Relaxed structures from a DFT study of EtCp adsorbed on Si-terminated CoSi2(111)

They can include metastable forms and reference structures, such as a clean host or a free molecule. Learned potentials proposed many of the starting structures, and made any amorphous part.

A slab (C7Co36H9Si72), relaxed in rev-vdW-DF2 with the first 54 atoms held:
124
Lattice="11.3475 0 0 -5.6737 9.8272 0 0 0 27.5" pbc="T T F"
Si 0 2.184 6
Si 3.783 2.184 6
Si 7.565 2.184 6
Si -1.891 5.46 6
Si 1.891 5.46 6
Si 5.674 5.46 6
Si -3.782 8.735 6
Si 0 8.735 6
Si 3.783 8.735 6
Co 1.891 1.092 6.772
Co 5.674 1.092 6.772
Co 9.456 1.092 6.772
Co 0 4.368 6.772
Co 3.783 4.368 6.772
Co 7.565 4.368 6.772
Co -1.891 7.643 6.772
Co 1.891 7.643 6.772
Co 5.674 7.643 6.772
Si 0 0 7.544
Si 3.783 0 7.544
Si 7.565 0 7.544
Si -1.891 3.276 7.544
Si 1.891 3.276 7.544
Si 5.674 3.276 7.544
Si -3.783 6.552 7.544
Si 0 6.552 7.544
Si 3.783 6.552 7.544
Si 1.891 1.092 9.088
Si 5.674 1.092 9.088
Si 9.456 1.092 9.088
Si 0 4.368 9.088
Si 3.783 4.368 9.088
Si 7.565 4.368 9.088
Si -1.891 7.643 9.088
Si 1.891 7.643 9.088
Si 5.674 7.643 9.088
Co 0 0 9.861
Co 3.783 0 9.861
Co 7.565 0 9.861
Co -1.891 3.276 9.861
Co 1.891 3.276 9.861
Co 5.674 3.276 9.861
Co -3.783 6.552 9.861
Co 0 6.552 9.861
Co 3.783 6.552 9.861
Si 0 2.184 10.633
Si 3.783 2.184 10.633
Si 7.565 2.184 10.633
Si -1.891 5.46 10.633
Si 1.891 5.46 10.633
Si 5.674 5.46 10.633
Si -3.782 8.735 10.633
Si 0 8.735 10.633
Si 3.783 8.735 10.633
Si -1.87 3.252 12.196
Si 1.931 3.255 12.191
Si 5.701 3.251 12.179
Si -3.751 6.533 12.188
Si 0.035 6.544 12.191
Si 3.81 6.531 12.188
Si -5.645 9.809 12.19
Si -1.857 9.811 12.192
Si 1.913 9.813 12.179
Co 0.035 2.169 12.932
Co -1.857 5.448 12.931
Co 1.918 5.442 12.931
Co 5.699 5.444 12.941
Co -3.755 8.719 12.939
Co 3.807 8.716 12.937
Co 3.811 2.164 12.955
Co 7.583 2.164 12.974
Co 0.025 8.723 12.954
Si 1.916 1.079 13.712
Si 5.692 1.077 13.733
Si 9.478 1.077 13.679
Si 0.023 4.355 13.702
Si 3.807 4.352 13.697
Si 7.587 4.356 13.677
Si -1.868 7.632 13.713
Si 1.912 7.633 13.697
Si 5.693 7.63 13.7
Si 0.031 2.174 15.241
Si 1.912 5.445 15.24
Si -1.86 5.451 15.241
Si -3.779 8.709 15.237
Si 7.53 2.138 15.321
Si 3.818 2.176 15.28
Si 5.689 5.46 15.255
Si 0.034 8.73 15.277
Si 3.81 8.71 15.252
Co 1.908 1.081 16.022
Co 9.486 1.078 15.954
Co 0.023 4.356 16.011
Co 3.801 4.358 15.991
Co 7.59 4.367 15.952
Co -1.871 7.627 16.024
Co 1.91 7.626 15.991
Co 5.692 7.632 16.014
Co 5.634 1.04 16.112
Si -1.881 3.265 16.623
Si -1.939 9.78 16.64
Si 1.901 3.273 16.68
Si 5.7 3.323 16.739
Si -3.767 6.533 16.668
Si 0.019 6.533 16.675
Si 3.788 6.537 16.67
Si -5.664 9.824 16.66
Si 1.959 9.797 16.747
C 5.637 1.022 18.219
C 5.767 2.509 18.548
C 6.976 0.385 18.579
H 4.791 0.545 18.741
H 9.734 0.693 19.053
H 4.919 2.94 19.102
H 1.248 9.253 19.116
C 7.767 1.457 19.236
C 7.093 2.639 19.19
H -1.31 3.142 19.582
H 7.474 3.591 19.562
C 9.112 1.184 19.828
C 9.847 2.402 20.376
H 8.991 0.422 20.621
H -0.528 2.11 20.797
H 9.27 2.9 21.17

A slab (C7Co36H9Si72), relaxed in rev-vdW-DF2 with the first 54 atoms held:
124
Lattice="11.3475 0 0 -5.6737 9.8272 0 0 0 27.5" pbc="T T F"
Si 0 2.184 6
Si 3.783 2.184 6
Si 7.565 2.184 6
Si -1.891 5.46 6
Si 1.891 5.46 6
Si 5.674 5.46 6
Si -3.782 8.735 6
Si 0 8.735 6
Si 3.783 8.735 6
Co 1.891 1.092 6.772
Co 5.674 1.092 6.772
Co 9.456 1.092 6.772
Co 0 4.368 6.772
Co 3.783 4.368 6.772
Co 7.565 4.368 6.772
Co -1.891 7.643 6.772
Co 1.891 7.643 6.772
Co 5.674 7.643 6.772
Si 0 0 7.544
Si 3.783 0 7.544
Si 7.565 0 7.544
Si -1.891 3.276 7.544
Si 1.891 3.276 7.544
Si 5.674 3.276 7.544
Si -3.783 6.552 7.544
Si 0 6.552 7.544
Si 3.783 6.552 7.544
Si 1.891 1.092 9.088
Si 5.674 1.092 9.088
Si 9.456 1.092 9.088
Si 0 4.368 9.088
Si 3.783 4.368 9.088
Si 7.565 4.368 9.088
Si -1.891 7.643 9.088
Si 1.891 7.643 9.088
Si 5.674 7.643 9.088
Co 0 0 9.861
Co 3.783 0 9.861
Co 7.565 0 9.861
Co -1.891 3.276 9.861
Co 1.891 3.276 9.861
Co 5.674 3.276 9.861
Co -3.783 6.552 9.861
Co 0 6.552 9.861
Co 3.783 6.552 9.861
Si 0 2.184 10.633
Si 3.783 2.184 10.633
Si 7.565 2.184 10.633
Si -1.891 5.46 10.633
Si 1.891 5.46 10.633
Si 5.674 5.46 10.633
Si -3.782 8.735 10.633
Si 0 8.735 10.633
Si 3.783 8.735 10.633
Si 7.588 0.007 12.195
Si -1.869 3.26 12.19
Si 1.921 3.263 12.182
Si 5.706 3.266 12.18
Si -3.76 6.531 12.188
Si 0 6.525 12.192
Si 3.825 6.527 12.196
Si -5.648 9.81 12.185
Si -1.861 9.812 12.183
Co 0.029 2.169 12.926
Co 3.813 2.169 12.93
Co 1.907 5.45 12.923
Co -3.755 8.722 12.927
Co 0.022 8.716 12.921
Co 3.803 8.722 12.929
Co 7.589 2.2 12.979
Co -1.896 5.429 12.966
Co 5.721 5.434 12.991
Si 1.912 1.08 13.692
Si 5.693 1.079 13.694
Si 9.475 1.084 13.701
Si 0.015 4.355 13.701
Si 3.797 4.353 13.671
Si -1.876 7.63 13.705
Si 1.907 7.636 13.696
Si 5.696 7.637 13.689
Si 7.581 4.353 13.825
Si 0.036 2.167 15.22
Si 3.774 2.163 15.235
Si 1.886 5.464 15.23
Si 0.008 8.723 15.229
Si 3.798 8.73 15.241
Si -3.763 8.761 15.228
Si 7.561 2.2 15.306
Si -1.901 5.448 15.279
Si 5.708 5.418 15.322
Co 3.765 4.367 15.944
Co 1.9 1.091 16.008
Co 5.673 1.077 15.98
Co 9.469 1.079 15.998
Co 0.009 4.382 16.007
Co -1.886 7.636 16.009
Co 1.896 7.64 16.002
Co 5.7 7.637 15.98
Co 7.584 4.344 16.31
Si -1.773 3.214 16.619
Si 3.784 6.56 16.62
Si 5.564 3.212 16.749
Si 1.884 3.276 16.66
Si -3.765 6.608 16.653
Si 0.009 6.568 16.69
Si -5.666 9.821 16.68
Si -1.886 9.818 16.679
Si 1.888 9.817 16.661
C 7.305 3.716 18.305
C 7.556 5.139 18.486
H 8.047 2.956 18.57
C 5.875 3.467 18.687
H -2.787 5.486 18.75
H 3.276 4.609 19.047
C 6.349 5.7 19.106
H 5.626 2.537 19.212
C 5.38 4.741 19.234
H 6.247 6.745 19.393
H 3.743 7.038 19.584
C 4.016 4.887 19.823
C 3.693 6.273 20.375
H 3.897 4.123 20.614
H 2.677 6.296 20.792
H 4.396 6.562 21.171

A slab (C7Co36H9Si72), relaxed in rev-vdW-DF2 with the first 54 atoms held:
124
Lattice="11.3475 0 0 -5.6737 9.8272 0 0 0 27.5" pbc="T T F"
Si 0 2.184 6
Si 3.783 2.184 6
Si 7.565 2.184 6
Si -1.891 5.46 6
Si 1.891 5.46 6
Si 5.674 5.46 6
Si -3.782 8.735 6
Si 0 8.735 6
Si 3.783 8.735 6
Co 1.891 1.092 6.772
Co 5.674 1.092 6.772
Co 9.456 1.092 6.772
Co 0 4.368 6.772
Co 3.783 4.368 6.772
Co 7.565 4.368 6.772
Co -1.891 7.643 6.772
Co 1.891 7.643 6.772
Co 5.674 7.643 6.772
Si 0 0 7.544
Si 3.783 0 7.544
Si 7.565 0 7.544
Si -1.891 3.276 7.544
Si 1.891 3.276 7.544
Si 5.674 3.276 7.544
Si -3.783 6.552 7.544
Si 0 6.552 7.544
Si 3.783 6.552 7.544
Si 1.891 1.092 9.088
Si 5.674 1.092 9.088
Si 9.456 1.092 9.088
Si 0 4.368 9.088
Si 3.783 4.368 9.088
Si 7.565 4.368 9.088
Si -1.891 7.643 9.088
Si 1.891 7.643 9.088
Si 5.674 7.643 9.088
Co 0 0 9.861
Co 3.783 0 9.861
Co 7.565 0 9.861
Co -1.891 3.276 9.861
Co 1.891 3.276 9.861
Co 5.674 3.276 9.861
Co -3.783 6.552 9.861
Co 0 6.552 9.861
Co 3.783 6.552 9.861
Si 0 2.184 10.633
Si 3.783 2.184 10.633
Si 7.565 2.184 10.633
Si -1.891 5.46 10.633
Si 1.891 5.46 10.633
Si 5.674 5.46 10.633
Si -3.782 8.735 10.633
Si 0 8.735 10.633
Si 3.783 8.735 10.633
Si 5.679 3.248 12.196
Si -1.847 3.25 12.196
Si 1.91 3.252 12.18
Si 0.023 6.529 12.184
Si 3.81 6.532 12.183
Si -3.753 6.565 12.192
Si -5.649 9.815 12.19
Si -1.871 9.815 12.189
Si 1.916 9.811 12.186
Co 7.59 2.17 12.929
Co -1.874 5.447 12.92
Co 1.913 5.441 12.931
Co 5.71 5.449 12.923
Co 0.022 8.714 12.923
Co 3.803 8.715 12.929
Co 0.043 2.153 12.983
Co 3.774 2.155 12.99
Co -3.763 8.756 12.967
Si 5.691 1.075 13.681
Si 9.475 1.078 13.703
Si 0.017 4.357 13.689
Si 3.803 4.362 13.666
Si 7.589 4.354 13.698
Si -1.875 7.635 13.702
Si 1.906 7.63 13.692
Si 5.693 7.634 13.702
Si 1.903 1.084 13.828
Si 7.579 2.172 15.241
Si -1.877 5.452 15.23
Si 1.907 5.48 15.235
Si 5.713 5.459 15.228
Si 0.039 8.706 15.224
Si 3.779 8.709 15.225
Si 0.047 2.172 15.311
Si 3.755 2.18 15.324
Si -3.765 8.745 15.278
Co 3.82 4.391 15.936
Co 5.674 1.075 15.966
Co 9.463 1.085 16.002
Co 0.016 4.372 15.972
Co 7.584 4.36 16.008
Co -1.877 7.636 16.004
Co 1.906 7.638 16.011
Co 5.705 7.626 16.01
Co 1.889 1.076 16.331
Si 5.691 3.268 16.635
Si -1.831 9.775 16.634
Si 5.578 9.752 16.629
Si 7.566 0.001 16.675
Si -1.88 3.281 16.663
Si 1.918 3.402 16.735
Si -3.757 6.534 16.69
Si 0.004 6.549 16.679
Si 3.803 6.555 16.665
C 1.47 1.663 18.33
C 2.536 0.708 18.553
H 0.424 1.447 18.563
C 2.015 3.023 18.66
H -3.359 9.488 18.783
H 5.299 0.076 18.962
C 3.658 1.432 19.175
C 3.357 2.766 19.197
H 1.366 3.728 19.193
H 6.346 2.319 19.424
H 4.015 3.557 19.556
C 4.871 0.748 19.73
C 5.958 1.687 20.239
H 4.538 0.075 20.544
H 6.803 1.115 20.648
H 5.582 2.35 21.033

A slab (C7Co36H9Si72), relaxed in rev-vdW-DF2 with the first 54 atoms held:
124
Lattice="11.3475 0 0 -5.6737 9.8272 0 0 0 27.5" pbc="T T F"
Si 0 2.184 6
Si 3.783 2.184 6
Si 7.565 2.184 6
Si -1.891 5.46 6
Si 1.891 5.46 6
Si 5.674 5.46 6
Si -3.782 8.735 6
Si 0 8.735 6
Si 3.783 8.735 6
Co 1.891 1.092 6.772
Co 5.674 1.092 6.772
Co 9.456 1.092 6.772
Co 0 4.368 6.772
Co 3.783 4.368 6.772
Co 7.565 4.368 6.772
Co -1.891 7.643 6.772
Co 1.891 7.643 6.772
Co 5.674 7.643 6.772
Si 0 0 7.544
Si 3.783 0 7.544
Si 7.565 0 7.544
Si -1.891 3.276 7.544
Si 1.891 3.276 7.544
Si 5.674 3.276 7.544
Si -3.783 6.552 7.544
Si 0 6.552 7.544
Si 3.783 6.552 7.544
Si 1.891 1.092 9.088
Si 5.674 1.092 9.088
Si 9.456 1.092 9.088
Si 0 4.368 9.088
Si 3.783 4.368 9.088
Si 7.565 4.368 9.088
Si -1.891 7.643 9.088
Si 1.891 7.643 9.088
Si 5.674 7.643 9.088
Co 0 0 9.861
Co 3.783 0 9.861
Co 7.565 0 9.861
Co -1.891 3.276 9.861
Co 1.891 3.276 9.861
Co 5.674 3.276 9.861
Co -3.783 6.552 9.861
Co 0 6.552 9.861
Co 3.783 6.552 9.861
Si 0 2.184 10.633
Si 3.783 2.184 10.633
Si 7.565 2.184 10.633
Si -1.891 5.46 10.633
Si 1.891 5.46 10.633
Si 5.674 5.46 10.633
Si -3.782 8.735 10.633
Si 0 8.735 10.633
Si 3.783 8.735 10.633
Si -1.863 3.259 12.189
Si 1.921 3.258 12.188
Si 5.702 3.269 12.197
Si -3.762 6.54 12.179
Si 0.03 6.536 12.188
Si 3.816 6.54 12.179
Si -5.644 9.806 12.192
Si -1.869 9.802 12.191
Si 1.928 9.802 12.191
Co 0.025 2.168 12.939
Co 3.807 2.16 12.931
Co 7.593 2.162 12.931
Co -1.865 5.447 12.938
Co 1.916 5.445 12.94
Co 0.028 8.72 12.93
Co 5.698 5.453 12.975
Co -3.761 8.72 12.952
Co 3.813 8.72 12.956
Si 1.911 1.077 13.713
Si 5.695 1.078 13.701
Si 9.478 1.077 13.711
Si 0.02 4.357 13.7
Si 3.803 4.354 13.681
Si 7.587 4.356 13.681
Si -1.873 7.631 13.696
Si 1.915 7.629 13.696
Si 5.696 7.634 13.734
Si 0.02 2.195 15.236
Si 3.802 2.161 15.241
Si 7.587 2.164 15.241
Si 0.019 8.724 15.239
Si -1.856 5.446 15.252
Si 1.897 5.446 15.254
Si 5.694 5.512 15.32
Si -3.765 8.708 15.274
Si 3.802 8.711 15.278
Co 1.912 1.081 16.023
Co 5.692 1.077 16.009
Co 9.472 1.085 16.021
Co 3.794 4.347 15.958
Co 0.017 4.358 16.015
Co 7.589 4.351 15.96
Co -1.871 7.633 15.991
Co 1.904 7.635 15.989
Co 5.688 7.703 16.113
Si 0.013 0.065 16.638
Si 5.692 3.267 16.622
Si -1.889 3.271 16.67
Si 1.908 3.268 16.663
Si -3.726 6.511 16.743
Si 3.75 6.506 16.737
Si 0.014 6.555 16.672
Si -1.87 9.818 16.674
Si 1.896 9.821 16.677
C 5.655 7.742 18.218
C 4.444 6.889 18.571
C 6.883 6.905 18.556
H 5.648 8.716 18.738
H 3.841 3.916 18.955
H -3.661 7.439 19.085
H 3.627 7.415 19.085
C 4.982 5.682 19.241
C 6.345 5.698 19.213
H 6.98 4.9 19.603
H 2.173 5.596 19.709
C 4.113 4.594 19.79
C 2.82 5.089 20.442
H 4.702 3.985 20.494
H 2.248 4.245 20.852
H 3.025 5.794 21.262

A slab (C7Co36H9Si72), relaxed in rev-vdW-DF2 with the first 54 atoms held:
124
Lattice="11.3475 0 0 -5.6737 9.8272 0 0 0 27.5" pbc="T T F"
Si 0 2.184 6
Si 3.783 2.184 6
Si 7.565 2.184 6
Si -1.891 5.46 6
Si 1.891 5.46 6
Si 5.674 5.46 6
Si -3.782 8.735 6
Si 0 8.735 6
Si 3.783 8.735 6
Co 1.891 1.092 6.772
Co 5.674 1.092 6.772
Co 9.456 1.092 6.772
Co 0 4.368 6.772
Co 3.783 4.368 6.772
Co 7.565 4.368 6.772
Co -1.891 7.643 6.772
Co 1.891 7.643 6.772
Co 5.674 7.643 6.772
Si 0 0 7.544
Si 3.783 0 7.544
Si 7.565 0 7.544
Si -1.891 3.276 7.544
Si 1.891 3.276 7.544
Si 5.674 3.276 7.544
Si -3.783 6.552 7.544
Si 0 6.552 7.544
Si 3.783 6.552 7.544
Si 1.891 1.092 9.088
Si 5.674 1.092 9.088
Si 9.456 1.092 9.088
Si 0 4.368 9.088
Si 3.783 4.368 9.088
Si 7.565 4.368 9.088
Si -1.891 7.643 9.088
Si 1.891 7.643 9.088
Si 5.674 7.643 9.088
Co 0 0 9.861
Co 3.783 0 9.861
Co 7.565 0 9.861
Co -1.891 3.276 9.861
Co 1.891 3.276 9.861
Co 5.674 3.276 9.861
Co -3.783 6.552 9.861
Co 0 6.552 9.861
Co 3.783 6.552 9.861
Si 0 2.184 10.633
Si 3.783 2.184 10.633
Si 7.565 2.184 10.633
Si -1.891 5.46 10.633
Si 1.891 5.46 10.633
Si 5.674 5.46 10.633
Si -3.782 8.735 10.633
Si 0 8.735 10.633
Si 3.783 8.735 10.633
Si 3.812 0.015 12.192
Si -1.866 3.26 12.186
Si 1.916 3.264 12.19
Si 5.694 3.264 12.189
Si 0.044 6.526 12.196
Si 3.802 6.528 12.179
Si 7.57 6.524 12.196
Si -5.646 9.808 12.183
Si 1.914 9.805 12.184
Co 0.02 2.163 12.929
Co 7.587 2.163 12.923
Co -1.866 5.446 12.929
Co -3.746 8.725 12.923
Co 0.017 8.723 12.92
Co 3.804 8.717 12.931
Co 3.802 2.205 12.967
Co 1.935 5.429 12.983
Co 5.665 5.431 12.991
Si 1.91 1.083 13.702
Si 5.69 1.084 13.702
Si 9.471 1.079 13.692
Si 0.019 4.354 13.703
Si 7.582 4.351 13.681
Si -1.868 7.63 13.699
Si 1.908 7.633 13.688
Si 5.694 7.638 13.666
Si 3.794 4.361 13.829
Si -0.004 2.158 15.225
Si 7.604 2.155 15.224
Si -1.877 5.449 15.241
Si -3.743 8.736 15.228
Si 0.013 8.729 15.23
Si 3.798 8.756 15.235
Si 3.8 2.195 15.279
Si 1.938 5.449 15.311
Si 5.646 5.456 15.324
Co 5.711 7.667 15.935
Co 1.922 1.075 16.01
Co 5.687 1.085 16.005
Co 9.471 1.087 16.011
Co 0.007 4.361 16.002
Co 7.566 4.352 15.967
Co -1.873 7.637 16.009
Co 1.906 7.649 15.971
Co 3.781 4.354 16.333
Si 1.796 3.201 16.63
Si 5.734 3.224 16.635
Si -3.766 6.544 16.635
Si 0.02 0.004 16.665
Si -1.89 3.277 16.675
Si 0.011 6.557 16.662
Si 3.808 6.679 16.734
Si -1.866 9.81 16.69
Si 1.895 9.825 16.678
C 3.358 4.943 18.332
C 4.423 3.99 18.559
H 2.311 4.727 18.562
C 3.902 6.305 18.66
H 4.204 2.942 18.788
H 7.191 3.365 18.965
C 5.545 4.715 19.179
C 5.243 6.049 19.198
H 3.252 7.011 19.19
H -3.116 5.608 19.435
H 5.901 6.841 19.556
C 6.759 4.033 19.734
C 7.844 4.973 20.248
H 6.427 3.357 20.545
H 8.688 4.402 20.657
H 7.465 5.633 21.042
